Relaxed structures from a DFT study of these cases:
- MoO2Br2 adsorbed on a full inhibitor layer of bis(dimethylamino)dimethylsilane (bound by SiMe2(NMe2)2 → SiC6H17N2* + ½ H2; 2.0 per nm²) on bare Mo(110)
- the reaction MoO2Br2 → MoO2Br* + Br* at a full inhibitor layer of bis(dimethylamino)dimethylsilane (bound by SiMe2(NMe2)2 → SiC6H17N2* + ½ H2; 2.0 per nm²) on bare Mo(110)
- the reaction MoO2Br2 → MoO2Br2* (between the inhibitors) at a full inhibitor layer of bis(dimethylamino)dimethylsilane (bound by SiMe2(NMe2)2 → SiC6H17N2* + ½ H2; 2.0 per nm²) on bare Mo(110)
- MoO2Br2 adsorbed on a full inhibitor layer of bis(dimethylamino)dimethylsilane (bound by SiMe2(NMe2)2 → SiC6H17N2* + ½ H2; 2.0 per nm²), less one molecule per cell, on bare Mo(110)
- the reaction MoO2Br2 → MoO2Br* + Br* at a full inhibitor layer of bis(dimethylamino)dimethylsilane (bound by SiMe2(NMe2)2 → SiC6H17N2* + ½ H2; 2.0 per nm²), less one molecule per cell, on bare Mo(110)

They can include metastable forms and reference structures, such as a clean host or a free molecule. Learned potentials proposed many of the starting structures, and made any amorphous part.

A slab (Br2C18H51Mo89N6O2Si3), relaxed in r2SCAN+rVV10 with the first 44 atoms held:
171
Lattice="12.9631 0 0 -6.1003 11.8623 0 0 0 27.5" pbc="T T F"
Mo 6.482 0 6
Mo 9.15 0.539 6
Mo 11.819 1.078 6
Mo 1.525 1.618 6
Mo 4.194 2.157 6
Mo 6.863 2.696 6
Mo 9.532 3.235 6
Mo -0.762 3.774 6
Mo 1.906 4.314 6
Mo 4.575 4.853 6
Mo 7.244 5.392 6
Mo -3.05 5.931 6
Mo -0.381 6.47 6
Mo 2.288 7.01 6
Mo 4.957 7.549 6
Mo 7.625 8.088 6
Mo -2.669 8.627 6
Mo 0 9.166 6
Mo 2.669 9.706 6
Mo 5.338 10.245 6
Mo -4.957 10.784 6
Mo -2.288 11.323 6
Mo 0 0 8.223
Mo 2.669 0.539 8.223
Mo 5.338 1.078 8.223
Mo 8.007 1.618 8.223
Mo 10.676 2.157 8.223
Mo 0.381 2.696 8.223
Mo 3.05 3.235 8.223
Mo 5.719 3.774 8.223
Mo 8.388 4.314 8.223
Mo -1.906 4.853 8.223
Mo 0.763 5.392 8.223
Mo 3.431 5.931 8.223
Mo 6.1 6.47 8.223
Mo 8.769 7.01 8.223
Mo -1.525 7.549 8.223
Mo 1.144 8.088 8.223
Mo 3.813 8.627 8.223
Mo 6.482 9.166 8.223
Mo -3.813 9.706 8.223
Mo -1.144 10.245 8.223
Mo 1.525 10.784 8.223
Mo 4.194 11.323 8.223
Mo 6.873 2.688 10.429
Mo -0.379 6.456 10.446
Mo 2.261 7.022 10.422
Mo 5.359 10.237 10.441
Mo -4.972 10.794 10.438
Mo 6.481 0.005 10.46
Mo 9.165 0.545 10.477
Mo 11.814 1.077 10.469
Mo 1.545 1.627 10.47
Mo 4.202 2.156 10.456
Mo 9.517 3.232 10.477
Mo -0.788 3.758 10.466
Mo 1.91 4.319 10.469
Mo 4.559 4.849 10.455
Mo 7.255 5.406 10.477
Mo -3.043 5.94 10.476
Mo 4.941 7.542 10.468
Mo 7.631 8.094 10.473
Mo -2.677 8.617 10.482
Mo -0.008 9.164 10.459
Mo 2.672 9.716 10.458
Mo -2.291 11.314 10.461
Mo 5.654 3.798 12.542
Mo 0.806 5.377 12.547
Mo 2.685 0.563 12.568
Mo 5.336 1.093 12.582
Mo 7.976 1.647 12.64
Mo 0.366 2.699 12.565
Mo 8.407 4.345 12.588
Mo -1.933 4.833 12.589
Mo 3.461 5.909 12.623
Mo 6.113 6.512 12.62
Mo 1.164 8.055 12.559
Mo 3.81 8.605 12.565
Mo 6.487 9.177 12.574
Mo -3.758 9.705 12.623
Mo -1.15 10.293 12.628
Mo 1.542 10.717 12.625
Mo 4.148 11.326 12.609
Mo 6.853 11.854 12.583
Mo 10.704 2.116 12.75
Mo 3 3.195 12.743
Mo -1.491 7.505 12.653
Mo 8.71 7.047 12.76
C 4.94 5.332 14.32
H 5.563 4.36 14.433
C -2.651 10.051 14.586
C 3.095 10.926 14.588
H 5.653 6.09 14.743
H -1.551 10.294 14.699
H 2.005 10.649 14.7
H 5.715 11.515 14.845
H 0.791 2.983 14.871
H -2.275 5.509 14.945
N 7.924 1.655 15.035
H 8.748 3.597 14.977
N -1.418 7.445 15.025
H 7.704 9.551 15.011
H -0.061 1.036 15.136
H 5.838 1.571 15.069
H 1.135 4.723 15.136
H 6.573 8.177 15.12
H 3.589 10.096 15.111
H -3.125 10.878 15.128
N 10.83 1.535 15.152
N 2.815 3.456 15.171
H 0.687 7.428 15.171
H 3.78 7.64 15.209
N 8.618 7.618 15.177
H 7.01 3.521 15.279
H -0.535 5.566 15.269
H -0.031 9.042 15.324
H 6.604 0.005 15.359
C 11.945 0.585 15.418
H 2.442 1.397 15.396
C 1.395 3.71 15.44
Si 9.321 0.646 15.526
C 7.962 3.047 15.51
C -1.486 6.049 15.486
Si -2.802 8.478 15.538
C 7.525 8.582 15.491
C 6.677 1.07 15.574
H 4.131 1.848 15.624
H -1.005 3.236 15.649
C -0.159 7.993 15.59
Si 3.859 4.829 15.747
C 3.11 2.156 15.813
H 9.031 5.63 15.822
H 7.335 6.077 15.81
C 11.099 2.698 16.039
C 8.341 6.438 16.029
H 10.264 3.385 16.064
C 3.381 7.5 16.22
H 2.545 8.199 16.342
N 2.925 6.131 16.393
H 12.004 0.329 16.482
H 1.141 3.559 16.499
H 8.128 3.114 16.596
H -1.672 5.971 16.568
H 7.439 8.753 16.572
H 6.585 1.237 16.655
H -0.14 7.885 16.682
O -4.587 11.345 16.753
H 2.945 2.205 16.896
H 5.498 3.281 16.9
H 4.155 7.781 16.952
H 11.329 2.368 17.058
H 8.389 6.699 17.095
C 4.903 4.157 17.152
C 9.238 0.417 17.383
C -2.682 8.661 17.396
H 5.589 4.945 17.48
C 2.312 5.946 17.704
H -1.957 9.436 17.652
H 2.278 11.661 17.651
H 1.4 6.548 17.785
H -3.635 8.977 17.827
H 4.027 11.76 17.752
H 9.159 1.353 17.941
H 2.036 4.905 17.874
H -2.382 7.742 17.908
H 4.29 3.884 18.015
Mo 1.443 0.186 18.312
O 0.615 1.679 18.36
H 2.985 6.249 18.519
Br 3.715 0.395 19.227
Br 7.284 10.399 19.805

A slab (Br2C18H51Mo89N6O2Si3), relaxed in r2SCAN+rVV10 with the first 44 atoms held:
171
Lattice="12.9631 0 0 -6.1003 11.8623 0 0 0 27.5" pbc="T T F"
Mo 6.482 0 6
Mo 9.15 0.539 6
Mo 11.819 1.078 6
Mo 1.525 1.618 6
Mo 4.194 2.157 6
Mo 6.863 2.696 6
Mo 9.532 3.235 6
Mo -0.762 3.774 6
Mo 1.906 4.314 6
Mo 4.575 4.853 6
Mo 7.244 5.392 6
Mo -3.05 5.931 6
Mo -0.381 6.47 6
Mo 2.288 7.01 6
Mo 4.957 7.549 6
Mo 7.625 8.088 6
Mo -2.669 8.627 6
Mo 0 9.166 6
Mo 2.669 9.706 6
Mo 5.338 10.245 6
Mo -4.957 10.784 6
Mo -2.288 11.323 6
Mo 0 0 8.223
Mo 2.669 0.539 8.223
Mo 5.338 1.078 8.223
Mo 8.007 1.618 8.223
Mo 10.676 2.157 8.223
Mo 0.381 2.696 8.223
Mo 3.05 3.235 8.223
Mo 5.719 3.774 8.223
Mo 8.388 4.314 8.223
Mo -1.906 4.853 8.223
Mo 0.763 5.392 8.223
Mo 3.431 5.931 8.223
Mo 6.1 6.47 8.223
Mo 8.769 7.01 8.223
Mo -1.525 7.549 8.223
Mo 1.144 8.088 8.223
Mo 3.813 8.627 8.223
Mo 6.482 9.166 8.223
Mo -3.813 9.706 8.223
Mo -1.144 10.245 8.223
Mo 1.525 10.784 8.223
Mo 4.194 11.323 8.223
Mo 6.872 2.687 10.429
Mo -0.379 6.455 10.445
Mo 2.261 7.024 10.422
Mo 5.36 10.239 10.442
Mo -4.973 10.796 10.438
Mo 6.48 0.004 10.461
Mo 9.165 0.545 10.478
Mo 11.814 1.077 10.47
Mo 1.545 1.628 10.469
Mo 4.203 2.155 10.455
Mo 9.517 3.23 10.479
Mo -0.79 3.757 10.466
Mo 1.911 4.319 10.469
Mo 4.56 4.849 10.454
Mo 7.256 5.405 10.475
Mo -3.044 5.94 10.477
Mo 4.942 7.543 10.467
Mo 7.632 8.096 10.473
Mo -2.677 8.618 10.483
Mo -0.008 9.164 10.459
Mo 2.672 9.716 10.458
Mo -2.292 11.313 10.464
Mo 5.654 3.8 12.541
Mo 0.811 5.375 12.542
Mo 2.684 0.565 12.57
Mo 5.333 1.092 12.583
Mo 7.973 1.647 12.642
Mo 0.361 2.693 12.562
Mo 8.406 4.342 12.586
Mo -1.937 4.831 12.59
Mo 3.466 5.914 12.62
Mo 6.115 6.515 12.615
Mo -1.49 7.508 12.645
Mo 1.165 8.055 12.56
Mo 3.81 8.607 12.566
Mo 6.489 9.181 12.575
Mo -3.754 9.705 12.628
Mo -1.152 10.291 12.635
Mo 1.54 10.716 12.621
Mo 4.152 11.329 12.61
Mo 6.857 11.853 12.584
Mo 3 3.199 12.738
Mo 10.705 2.111 12.758
Mo 8.708 7.045 12.757
C 4.954 5.339 14.315
H 5.585 4.372 14.428
C -2.654 10.035 14.606
C 3.092 10.914 14.575
H 5.664 6.103 14.735
H -1.555 10.278 14.719
H 2 10.634 14.688
H 0.74 3.121 14.854
H -2.328 5.514 14.9
N 7.9 1.635 15.034
H 8.71 3.583 14.974
H 1.185 4.853 15.038
N -1.421 7.419 15.01
H 7.719 9.543 15.016
H 5.691 11.501 14.983
H -0.087 1.037 15.14
H 5.808 1.551 15.084
N 2.792 3.501 15.142
H 6.575 8.18 15.122
H 3.584 10.085 15.101
H -3.13 10.861 15.149
N 10.808 1.537 15.174
H -0.582 5.51 15.197
H 0.684 7.381 15.157
H 3.802 7.649 15.193
N 8.615 7.599 15.173
H 6.983 3.493 15.329
H -0.023 8.998 15.335
H 2.316 1.462 15.396
C 1.387 3.838 15.388
C -1.513 6.016 15.442
H 0.481 11.846 15.352
Si 9.3 0.63 15.521
C 11.929 0.606 15.486
C 7.945 3.023 15.525
Si -2.801 8.449 15.537
C 7.533 8.574 15.492
C 6.654 1.047 15.575
H 4.024 1.837 15.631
C -0.159 7.945 15.586
Si 3.876 4.837 15.743
C 3.016 2.196 15.807
H 10.337 3.506 15.841
H 9.006 5.603 15.813
H 7.316 6.069 15.802
H -0.925 3.09 15.87
C 8.326 6.42 16.022
C 11.038 2.71 16.053
C 3.406 7.523 16.208
H 2.556 8.208 16.316
N 2.98 6.151 16.413
H 1.126 3.765 16.454
H -1.686 5.917 16.525
H 12.02 0.435 16.564
H 8.146 3.079 16.606
H 7.452 8.742 16.573
H 6.569 1.203 16.658
H -0.141 7.82 16.676
O -4.639 11.368 16.848
H 2.844 2.271 16.885
H 5.448 3.205 16.878
H 4.175 7.836 16.933
H 10.975 2.433 17.112
C 4.899 4.109 17.135
H 8.377 6.675 17.087
C 9.191 0.362 17.374
C -2.673 8.584 17.399
H 5.624 4.863 17.462
H 2.254 11.558 17.599
C 2.378 5.977 17.73
H -1.938 9.344 17.677
H 1.456 6.564 17.808
H -3.621 8.887 17.85
H 3.993 11.738 17.752
H 2.123 4.934 17.922
H -2.377 7.647 17.879
H 9.046 1.276 17.955
H 4.278 3.862 18
H 3.051 6.307 18.535
Mo -4.312 11.755 18.485
Br 4.192 0.371 18.769
Br 0.772 2.079 19.02
O -4.828 10.564 19.576

A slab (Br2C18H51Mo89N6O2Si3, net moment 0.9 μB), relaxed in r2SCAN+rVV10 with the first 44 atoms held:
171
Lattice="12.9631 0 0 -6.1003 11.8623 0 0 0 27.5" pbc="T T F"
Mo 6.482 0 6
Mo 9.15 0.539 6
Mo 11.819 1.078 6
Mo 1.525 1.618 6
Mo 4.194 2.157 6
Mo 6.863 2.696 6
Mo 9.532 3.235 6
Mo -0.762 3.774 6
Mo 1.906 4.314 6
Mo 4.575 4.853 6
Mo 7.244 5.392 6
Mo -3.05 5.931 6
Mo -0.381 6.47 6
Mo 2.288 7.01 6
Mo 4.957 7.549 6
Mo 7.625 8.088 6
Mo -2.669 8.627 6
Mo 0 9.166 6
Mo 2.669 9.706 6
Mo 5.338 10.245 6
Mo -4.957 10.784 6
Mo -2.288 11.323 6
Mo 0 0 8.223
Mo 2.669 0.539 8.223
Mo 5.338 1.078 8.223
Mo 8.007 1.618 8.223
Mo 10.676 2.157 8.223
Mo 0.381 2.696 8.223
Mo 3.05 3.235 8.223
Mo 5.719 3.774 8.223
Mo 8.388 4.314 8.223
Mo -1.906 4.853 8.223
Mo 0.763 5.392 8.223
Mo 3.431 5.931 8.223
Mo 6.1 6.47 8.223
Mo 8.769 7.01 8.223
Mo -1.525 7.549 8.223
Mo 1.144 8.088 8.223
Mo 3.813 8.627 8.223
Mo 6.482 9.166 8.223
Mo -3.813 9.706 8.223
Mo -1.144 10.245 8.223
Mo 1.525 10.784 8.223
Mo 4.194 11.323 8.223
Mo 6.872 2.688 10.429
Mo -0.379 6.456 10.445
Mo 2.261 7.023 10.422
Mo 5.36 10.238 10.441
Mo -4.972 10.794 10.439
Mo 6.482 0.005 10.459
Mo 9.166 0.545 10.477
Mo 11.815 1.077 10.47
Mo 1.544 1.627 10.471
Mo 4.203 2.155 10.456
Mo 9.516 3.232 10.476
Mo -0.788 3.758 10.466
Mo 1.91 4.319 10.469
Mo 4.559 4.849 10.455
Mo 7.255 5.406 10.476
Mo -3.042 5.939 10.476
Mo 4.941 7.543 10.468
Mo 7.631 8.094 10.472
Mo -2.678 8.617 10.482
Mo -0.008 9.164 10.458
Mo 2.672 9.715 10.458
Mo -2.292 11.314 10.462
Mo 5.653 3.798 12.541
Mo 0.806 5.378 12.547
Mo 2.687 0.563 12.57
Mo 5.337 1.093 12.582
Mo 7.976 1.646 12.64
Mo 0.367 2.7 12.566
Mo 8.407 4.344 12.587
Mo -1.933 4.834 12.589
Mo 3.461 5.911 12.621
Mo 6.113 6.511 12.618
Mo 1.164 8.056 12.56
Mo 3.81 8.605 12.566
Mo 6.488 9.176 12.575
Mo -3.758 9.704 12.622
Mo -1.148 10.293 12.627
Mo 1.542 10.718 12.624
Mo 4.148 11.326 12.608
Mo 6.852 11.855 12.584
Mo 10.704 2.117 12.749
Mo 3.001 3.196 12.743
Mo -1.491 7.505 12.652
Mo 8.71 7.046 12.76
C 4.939 5.334 14.317
H 5.558 4.36 14.432
C -2.646 10.05 14.578
C 3.094 10.925 14.584
H 5.654 6.089 14.741
H -1.548 10.294 14.698
H 2.004 10.648 14.701
H 5.713 11.512 14.828
H 0.794 2.977 14.861
H -2.277 5.507 14.941
N 7.924 1.653 15.031
H 8.746 3.598 14.976
N -1.421 7.444 15.02
H 7.7 9.554 15.002
H -0.063 1.033 15.13
N 10.827 1.534 15.137
H 5.838 1.565 15.066
H 1.132 4.72 15.132
H 6.571 8.174 15.108
H 3.588 10.095 15.107
H -3.126 10.875 15.12
N 2.817 3.459 15.159
H 0.685 7.423 15.167
H 3.779 7.643 15.204
N 8.617 7.619 15.165
H 7.007 3.517 15.281
H -0.537 5.565 15.269
H -0.032 9.039 15.32
H 6.607 0.001 15.361
C 11.941 0.582 15.403
H 2.451 1.397 15.392
C 1.397 3.705 15.431
Si 9.321 0.645 15.526
C 7.961 3.046 15.508
C -1.489 6.048 15.482
Si -2.804 8.48 15.538
C 7.522 8.583 15.478
C 6.678 1.067 15.572
H 4.141 1.855 15.605
H -1.003 3.233 15.637
C -0.162 7.99 15.585
Si 3.856 4.832 15.745
C 3.121 2.159 15.801
H 9.03 5.631 15.815
H 7.334 6.078 15.8
C 11.101 2.695 16.028
C 8.34 6.44 16.019
H 10.266 3.383 16.057
C 3.377 7.502 16.215
H 2.542 8.203 16.337
N 2.917 6.133 16.382
H 11.998 0.322 16.465
H 1.144 3.546 16.488
H 8.129 3.11 16.594
H -1.677 5.971 16.564
H 7.436 8.756 16.558
H 6.584 1.237 16.652
H -0.143 7.882 16.677
O -4.602 11.333 16.668
H 2.965 2.208 16.885
H 5.495 3.286 16.898
H 4.15 7.78 16.949
H 11.336 2.362 17.044
C 4.899 4.162 17.149
H 8.387 6.702 17.084
C 9.245 0.416 17.381
C -2.689 8.66 17.393
H 5.585 4.951 17.478
C 2.302 5.946 17.694
H -1.964 9.435 17.654
H 2.287 11.658 17.651
H 4.036 11.763 17.75
H 1.39 6.547 17.774
H -3.641 8.982 17.821
H 9.164 1.353 17.939
H 2.027 4.904 17.863
H -2.393 7.74 17.904
H 4.287 3.888 18.012
Mo 1.414 0.213 18.218
O 0.604 1.723 18.277
H 2.973 6.25 18.509
Br 3.695 0.37 19.175
Br 7.273 10.422 19.749

A slab (Br2C18H51Mo89N6O2Si3), relaxed in r2SCAN+rVV10 with the first 44 atoms held:
171
Lattice="12.9631 0 0 -6.1003 11.8623 0 0 0 27.5" pbc="T T F"
Mo 6.482 0 6
Mo 9.15 0.539 6
Mo 11.819 1.078 6
Mo 1.525 1.618 6
Mo 4.194 2.157 6
Mo 6.863 2.696 6
Mo 9.532 3.235 6
Mo -0.762 3.774 6
Mo 1.906 4.314 6
Mo 4.575 4.853 6
Mo 7.244 5.392 6
Mo -3.05 5.931 6
Mo -0.381 6.47 6
Mo 2.288 7.01 6
Mo 4.957 7.549 6
Mo 7.625 8.088 6
Mo -2.669 8.627 6
Mo 0 9.166 6
Mo 2.669 9.706 6
Mo 5.338 10.245 6
Mo -4.957 10.784 6
Mo -2.288 11.323 6
Mo 0 0 8.223
Mo 2.669 0.539 8.223
Mo 5.338 1.078 8.223
Mo 8.007 1.618 8.223
Mo 10.676 2.157 8.223
Mo 0.381 2.696 8.223
Mo 3.05 3.235 8.223
Mo 5.719 3.774 8.223
Mo 8.388 4.314 8.223
Mo -1.906 4.853 8.223
Mo 0.763 5.392 8.223
Mo 3.431 5.931 8.223
Mo 6.1 6.47 8.223
Mo 8.769 7.01 8.223
Mo -1.525 7.549 8.223
Mo 1.144 8.088 8.223
Mo 3.813 8.627 8.223
Mo 6.482 9.166 8.223
Mo -3.813 9.706 8.223
Mo -1.144 10.245 8.223
Mo 1.525 10.784 8.223
Mo 4.194 11.323 8.223
Mo 1.545 1.604 10.447
Mo 4.209 2.143 10.425
Mo 6.863 2.713 10.442
Mo -0.791 3.78 10.442
Mo 7.637 8.095 10.445
Mo 5.334 10.22 10.421
Mo -2.272 11.308 10.44
Mo 6.486 0.008 10.452
Mo 9.152 0.535 10.466
Mo 11.796 1.032 10.466
Mo 9.52 3.23 10.47
Mo 1.901 4.327 10.51
Mo 4.584 4.858 10.466
Mo 7.273 5.424 10.452
Mo -3.037 5.945 10.46
Mo -0.375 6.449 10.476
Mo 2.297 7.003 10.499
Mo 4.939 7.543 10.469
Mo -2.667 8.611 10.479
Mo 0.005 9.15 10.463
Mo 2.664 9.728 10.455
Mo -4.961 10.793 10.451
Mo 5.285 1.12 12.552
Mo 7.925 1.699 12.64
Mo 0.2 2.542 12.564
Mo 3.123 3.293 12.633
Mo 5.724 3.853 12.551
Mo 8.458 4.389 12.575
Mo -1.869 4.754 12.629
Mo 6.146 6.474 12.552
Mo 1.112 8.105 12.556
Mo 3.852 8.604 12.631
Mo 6.517 9.166 12.574
Mo -3.76 9.703 12.57
Mo -1.177 10.356 12.6
Mo 1.499 10.756 12.62
Mo 6.781 11.763 12.592
Mo 2.619 0.614 12.66
Mo 10.535 2.052 12.743
Mo 0.842 5.344 12.701
Mo 8.763 7.044 12.749
Mo -1.482 7.505 12.651
Mo 4.111 11.32 12.675
Mo 3.494 6.096 12.909
O 1.04 1.083 13.92
O -0.179 4.046 13.947
Mo 1.665 3.058 14.524
C -2.721 10.203 14.537
C 2.905 11.169 14.632
H 4.56 8.65 14.692
H -1.633 10.483 14.657
H 1.829 10.819 14.698
C 3.82 7.824 14.846
H 7.743 9.61 14.821
H 5.457 1.614 14.917
H 8.229 3.836 14.929
H 6.63 8.202 14.913
N 7.571 1.817 14.976
H 2.842 8.316 14.993
H 6.482 3.604 15.137
H -2.171 5.688 15.116
N -1.39 7.641 15.072
N 8.671 7.688 15.068
H -3.207 11.043 15.057
H 11.643 0.007 15.211
Br 2.059 5.459 15.176
H 0.712 7.782 15.208
H 3.404 10.377 15.199
H 6.333 0.097 15.274
N 10.514 1.812 15.25
C 7.562 8.641 15.305
C 6.322 1.17 15.449
C 7.468 3.216 15.414
H -0.121 9.335 15.363
Si -2.816 8.627 15.486
Si 9 0.898 15.551
H -0.394 1.45 15.602
H 9.961 3.824 15.608
H -0.478 5.809 15.563
H 7.359 6.146 15.599
C -0.173 8.278 15.62
H 5.277 5.275 15.68
C -1.447 6.288 15.665
C 11.615 0.951 15.758
H 9.058 5.726 15.799
H -1.31 3.453 15.893
C 8.334 6.521 15.917
C 10.637 3.076 16.007
H 5.248 9.971 16.048
H 7.41 8.79 16.375
H 6.147 1.374 16.512
Br 2.835 1.935 16.472
H 7.571 3.319 16.506
Si 4.184 7.226 16.608
C 4.962 5.528 16.697
H -1.711 6.322 16.732
H -0.135 8.158 16.709
H 11.507 0.76 16.833
H 4.294 4.727 17.016
H 8.267 6.809 16.975
H 10.437 2.925 17.076
C 5.348 9.761 17.113
H 5.841 5.519 17.345
C -2.83 8.919 17.339
H 2.497 9.352 17.261
C 8.766 0.737 17.411
N 5.307 8.342 17.364
H 6.308 10.189 17.437
N 2.756 7.291 17.608
H -3.725 9.477 17.625
H -1.977 9.546 17.614
H 4.562 10.319 17.646
H 1.902 11.844 17.616
H 9.673 0.42 17.929
H 8.433 1.668 17.876
H -2.791 8.013 17.948
C 2.307 8.6 18.034
H 2.56 5.252 18.077
H 1.227 8.595 18.226
H 1.089 6.202 18.292
C 2.185 6.224 18.395
C 5.665 8.051 18.74
H 6.71 8.335 18.937
H 5.561 6.988 18.958
H 2.793 8.944 18.962
H 2.409 6.338 19.467
H 5.04 8.599 19.462

A slab (C18H51Mo88N6Si3), relaxed in r2SCAN+rVV10 with the first 44 atoms held:
166
Lattice="12.9631 0 0 -6.1003 11.8623 0 0 0 27.5" pbc="T T F"
Mo 6.482 0 6
Mo 9.15 0.539 6
Mo 11.819 1.078 6
Mo 1.525 1.618 6
Mo 4.194 2.157 6
Mo 6.863 2.696 6
Mo 9.532 3.235 6
Mo -0.762 3.774 6
Mo 1.906 4.314 6
Mo 4.575 4.853 6
Mo 7.244 5.392 6
Mo -3.05 5.931 6
Mo -0.381 6.47 6
Mo 2.288 7.01 6
Mo 4.957 7.549 6
Mo 7.625 8.088 6
Mo -2.669 8.627 6
Mo 0 9.166 6
Mo 2.669 9.706 6
Mo 5.338 10.245 6
Mo -4.957 10.784 6
Mo -2.288 11.323 6
Mo 0 0 8.223
Mo 2.669 0.539 8.223
Mo 5.338 1.078 8.223
Mo 8.007 1.618 8.223
Mo 10.676 2.157 8.223
Mo 0.381 2.696 8.223
Mo 3.05 3.235 8.223
Mo 5.719 3.774 8.223
Mo 8.388 4.314 8.223
Mo -1.906 4.853 8.223
Mo 0.763 5.392 8.223
Mo 3.431 5.931 8.223
Mo 6.1 6.47 8.223
Mo 8.769 7.01 8.223
Mo -1.525 7.549 8.223
Mo 1.144 8.088 8.223
Mo 3.813 8.627 8.223
Mo 6.482 9.166 8.223
Mo -3.813 9.706 8.223
Mo -1.144 10.245 8.223
Mo 1.525 10.784 8.223
Mo 4.194 11.323 8.223
Mo 4.196 2.158 10.442
Mo -0.383 6.465 10.438
Mo 5.352 10.229 10.442
Mo -4.971 10.797 10.439
Mo 6.488 0.01 10.453
Mo 9.162 0.546 10.48
Mo 11.81 1.072 10.475
Mo 1.533 1.613 10.456
Mo 6.864 2.706 10.45
Mo 9.524 3.228 10.473
Mo -0.784 3.759 10.459
Mo 1.905 4.316 10.455
Mo 4.582 4.857 10.468
Mo 7.278 5.407 10.463
Mo -3.043 5.94 10.477
Mo 2.284 7.011 10.46
Mo 4.943 7.543 10.466
Mo 7.631 8.084 10.481
Mo -2.679 8.622 10.476
Mo 0.001 9.159 10.459
Mo 2.668 9.723 10.452
Mo -2.28 11.316 10.455
Mo 5.671 3.794 12.548
Mo -0.002 0.003 12.579
Mo 2.676 0.579 12.573
Mo 5.322 1.103 12.581
Mo 7.973 1.654 12.631
Mo 0.399 2.711 12.576
Mo 3.054 3.24 12.609
Mo 8.407 4.352 12.601
Mo -1.918 4.823 12.583
Mo 0.794 5.359 12.56
Mo 6.067 6.492 12.626
Mo -1.497 7.511 12.636
Mo 1.137 8.065 12.571
Mo 3.843 8.561 12.595
Mo 6.519 9.221 12.561
Mo -3.753 9.721 12.617
Mo -1.149 10.324 12.615
Mo 1.537 10.733 12.625
Mo 4.134 11.299 12.629
Mo 10.729 2.123 12.729
Mo 3.402 5.899 12.687
Mo 8.713 7.061 12.758
C 4.341 6.893 14.465
H 5.484 6.82 14.576
H 4.134 8 14.62
C -2.642 10.11 14.592
C 3.008 11.047 14.605
H -1.553 10.405 14.683
H 1.89 10.876 14.687
H 8.894 3.672 14.843
N 7.927 1.807 15.021
H -2.15 5.581 14.999
N -1.327 7.523 15.004
H 7.799 9.604 15.037
H 5.639 11.499 14.953
H -0.066 0.99 15.068
H 5.819 1.828 15.142
H 7.127 3.744 15.054
H 0.787 7.561 15.083
H -3.128 10.943 15.121
N 10.865 1.584 15.155
H -0.395 5.658 15.203
N 8.696 7.665 15.186
H 6.664 8.249 15.189
H 0.022 9.166 15.211
H 3.402 10.192 15.161
C 11.939 0.598 15.446
C 8.036 3.226 15.372
H 6.542 0.244 15.461
Si 9.302 0.773 15.51
H 4.729 3.951 15.513
C -1.338 6.133 15.485
C -0.065 8.121 15.505
Si -2.724 8.52 15.51
C 7.627 8.64 15.527
C 6.665 1.315 15.624
H -0.765 3.128 15.633
H 2.037 4.249 15.571
H 7.409 6.113 15.743
H 10.506 3.575 15.82
H 9.114 5.678 15.807
C 11.218 2.77 15.963
C 8.405 6.472 16.008
Si 4.038 6.217 16.206
H 4.714 9.108 16.186
C 4.904 4.572 16.399
H 12.044 0.429 16.528
H 8.163 3.384 16.456
H 5.978 4.703 16.524
C 1.822 4.65 16.566
H -1.453 6.07 16.58
H 0.004 8.032 16.596
H 7.563 8.786 16.614
H 6.632 1.535 16.7
H 0.734 4.688 16.677
N 2.386 5.982 16.725
H 11.272 2.521 17.032
H 8.416 6.713 17.08
C 4.73 8.77 17.223
H 2.196 3.936 17.319
H 4.53 4.019 17.265
N 4.815 7.331 17.305
C 9.214 0.559 17.378
C -2.598 8.729 17.377
H -1.736 9.354 17.621
H 2.264 11.783 17.638
H 3.843 9.187 17.73
H 5.608 9.228 17.698
H 10.111 0.06 17.755
H -3.479 9.238 17.775
H 9.106 1.499 17.925
H -2.489 7.786 17.921
H 0.848 6.596 18.007
C 1.943 6.59 17.965
H 2.287 7.623 18.042
H 5.167 5.814 18.718
C 5.143 6.901 18.651
H 2.29 6.047 18.862
H 6.133 7.279 18.944
H 4.421 7.268 19.398
